Relaxed structures from a DFT study of the aqueous equilibrium [TaO(OH)3(H2O)2] + H3P2O7⁻ + H⁺ ⇌ [Ta(H2P2O7)(OH)3(H2O)] + 2 H2O; ligand, in any protonation state: pyrophosphate

They can include metastable forms and fragments. Learned potentials proposed many of the starting structures.

A dissolved species (7 H, 11 O, 2 P and 1 Ta atoms, singlet), relaxed in B3LYP-D4 in a continuum of water:
21
pbc="F F F"
Ta 0.835 1.328 -0.192
O 0.177 0.206 1.42
P -0.148 -1.199 1.931
O 0.714 -1.784 2.967
O -1.654 -1.211 2.415
O -0.14 -2.145 0.613
P -0.247 -1.716 -0.928
O 0.713 -0.527 -1.092
O -1.639 -1.406 -1.336
O 0.385 -2.996 -1.585
O 1.356 1.993 -1.899
O 2.604 1.233 0.515
O -1.324 1.254 -0.798
O 0.289 2.978 0.577
H -2.294 -0.774 1.824
H 0.206 -3.108 -2.536
H 1.573 1.506 -2.709
H 2.826 0.912 1.404
H -1.976 1.671 -0.211
H -1.685 0.366 -1.055
H -0.569 3.418 0.675

A dissolved species (9 H, 12 O, 2 P and 1 Ta atoms, singlet), relaxed in B3LYP-D4 in a continuum of water:
24
pbc="F F F"
Ta 1.446 -0.796 -0.177
O 0.42 0.306 1.251
P -0.603 1.431 1.436
O -0.591 2.299 0.12
O -0.527 2.253 2.652
O -2.055 0.69 1.414
P -2.616 -0.605 0.661
O -2.364 -0.383 -0.862
O -4.168 -0.517 0.854
O -2.088 -1.859 1.235
O 2.251 -1.519 -1.761
O 2.972 -1.078 0.941
O 0.415 -2.31 0.297
O 2.512 1.194 -0.479
O 0.124 0.199 -1.386
H -0.339 1.735 -0.664
H -1.402 -0.22 -1.158
H -4.613 0.264 0.476
H -0.49 -2.257 0.701
H 1.906 -1.511 -2.666
H 3.777 -0.577 1.134
H 2.218 1.764 -1.208
H 3.484 1.211 -0.48
H 0.33 0.285 -2.33

A dissolved species (7 H, 11 O, 2 P and 1 Ta atoms, singlet), relaxed in B3LYP-D4 in a continuum of water:
21
pbc="F F F"
Ta 0.028 1.039 -0.255
O -0.924 -0.187 -1.399
P -1.026 -1.763 -1.675
O 0.206 -2.206 -2.401
O -2.383 -2.122 -2.143
O -0.87 -2.332 -0.126
P 0.457 -2.126 0.749
O 1.607 -2.762 -0.13
O 0.355 -2.744 2.078
O 0.675 -0.587 0.745
O 1.101 2.037 1.376
O 1.517 1.309 -1.362
O -0.917 2.629 -0.6
O -1.526 0.852 1.311
H 1.41 -2.633 -1.099
H 1.879 1.598 1.763
H 1.325 2.978 1.265
H 2.191 1.991 -1.504
H -1.674 3.145 -0.285
H -1.401 0.258 2.071
H -2.03 1.624 1.62

A dissolved species with 12 outer waters (31 H, 23 O, 2 P and 1 Ta atoms, singlet), relaxed in B3LYP-D4 in a continuum of water:
57
pbc="F F F"
Ta 1.807 0.442 1.137
O 0.714 -0.312 2.752
P 0.413 -1.597 3.53
O 1.336 -1.97 4.618
O -1.069 -1.553 4.023
O 0.431 -2.773 2.39
P 0.438 -2.575 0.802
O 1.54 -1.535 0.504
O -0.905 -2.094 0.326
O 0.852 -3.959 0.271
O 2.63 0.863 -0.471
O 3.431 0.109 2.111
O -0.207 0.509 0.157
O 1.364 2.212 1.701
H -1.768 -1.333 3.305
H 0.91 -4.007 -0.813
H 2.601 0.815 -1.484
H 3.446 -0.145 3.047
H -0.91 1.056 0.613
H -0.607 -0.398 0.106
H 0.66 2.465 2.37
O 1.669 3.45 -3.034
H 1.412 3.615 -2.09
H 2.141 4.244 -3.326
O 2.374 0.771 -3.031
H 1.424 0.487 -3.029
H 2.308 1.742 -3.182
O -0.301 0.286 -2.748
H -0.592 1.093 -3.238
H -0.317 0.533 -1.803
O 0.763 3.875 -0.49
H -0.202 3.809 -0.547
H 1.007 3.278 0.253
O -2.221 1.565 1.531
H -2.556 0.663 1.772
H -2.947 2.015 1.075
O 2.967 -2.047 -1.981
H 2.936 -1.246 -2.531
H 2.589 -1.766 -1.124
O -2.705 -1.038 2.11
H -2.198 -1.486 1.392
H -3.586 -1.488 2.172
O 0.995 -3.919 -2.204
H 0.188 -3.383 -2.435
H 1.746 -3.279 -2.303
O -5.134 -2.227 2.383
H -5.054 -3.15 2.674
H -5.65 -2.275 1.562
O -0.606 2.765 3.374
H -1.315 2.404 2.789
H -0.803 3.71 3.468
O -1.209 -2.335 -2.46
H -0.935 -1.425 -2.715
H -1.258 -2.283 -1.481
O -0.716 2.606 -4.143
H -1.432 3.191 -3.852
H 0.112 3.023 -3.803

A dissolved species with 12 outer waters (31 H, 23 O, 2 P and 1 Ta atoms, singlet), relaxed in B3LYP-D4 in a continuum of water:
57
pbc="F F F"
Ta 1.627 0.429 0.416
O 0.27 0.143 1.955
P -0.63 -0.937 2.579
O 0.023 -1.837 3.56
O -1.915 -0.297 3.143
O -1.131 -1.851 1.316
P -0.786 -1.728 -0.234
O 0.668 -1.241 -0.316
O -1.725 -0.773 -0.907
O -0.884 -3.187 -0.746
O 2.421 0.617 -1.344
O 2.975 -0.581 1.251
O -0.152 1.418 -0.521
O 2.096 2.199 0.977
H -2.479 0.406 2.56
H -0.726 -3.226 -1.784
H 2.478 1.529 -1.699
H 3.122 -1.591 1.293
H -0.618 2.11 0.035
H -0.851 0.781 -0.804
H 2.237 2.876 0.265
O 3.326 -3.129 1.337
H 3.338 -3.483 0.434
H 2.526 -3.537 1.77
O -2.56 -1.065 -3.487
H -2.124 -0.395 -4.036
H -2.225 -0.903 -2.572
O -4.269 -0.187 -0.118
H -4.67 0.048 -0.984
H -3.367 -0.492 -0.369
O -0.478 -3.043 -3.24
H 0.306 -2.437 -3.284
H -1.233 -2.481 -3.519
O -3.28 1.336 1.881
H -3.7 0.886 1.101
H -2.678 2.032 1.521
O 5.234 0.918 2.084
H 4.452 0.4 1.799
H 4.988 1.837 1.898
O 1.133 -4.116 2.549
H 1.344 -4.708 3.287
H 0.715 -3.321 2.963
O 1.698 -1.354 -3.283
H 1.919 -0.946 -4.134
H 1.89 -0.664 -2.61
O -5.052 0.121 -2.804
H -4.219 -0.285 -3.136
H -5.048 1.022 -3.163
O 0.472 3.374 2.909
H 1.154 2.987 2.314
H 0.798 4.26 3.127
O 2.482 3.5 -1.376
H 1.745 4.022 -1.73
H 3.274 4.035 -1.545
O -1.43 3.151 1.022
H -0.792 3.351 1.76
H -1.689 4.004 0.642
